Relaxed surfaces of HfGeO3 (R-3)

Miller indices refer to the conventional cell with roughly a = 5.3 Å, c = 18.7 Å. A slab's termination, or an adsorbate's site, needn't be the most stable one. Unless it was free, the lattice is the bulk crystal's, which may come from another functional.

A (0001) slab (4 Ge, 4 Hf and 12 O atoms), relaxed in r2SCAN+rVV10:
20
Lattice="5.2773 0 0 -2.6387 4.5703 0 0 0 25.4901" pbc="T T F"
Ge 0 0 7.481
O -0.863 1.504 8.439
O 1.768 3.071 8.439
O -0.904 4.566 8.439
Hf 2.639 1.523 9.513
Hf 0 3.047 9.549
O 3.546 0.006 10.62
O 0.871 1.496 10.62
O 3.499 3.068 10.62
Ge 0 0 11.579
Ge 0 3.047 13.911
O -0.871 1.55 14.87
O 1.731 3.041 14.87
O -0.86 4.549 14.87
Hf 0 0 15.941
Hf 2.639 1.523 15.977
O 0.863 1.543 17.051
O -1.734 3.051 17.051
O 0.871 4.547 17.051
Ge 0 3.047 18.009
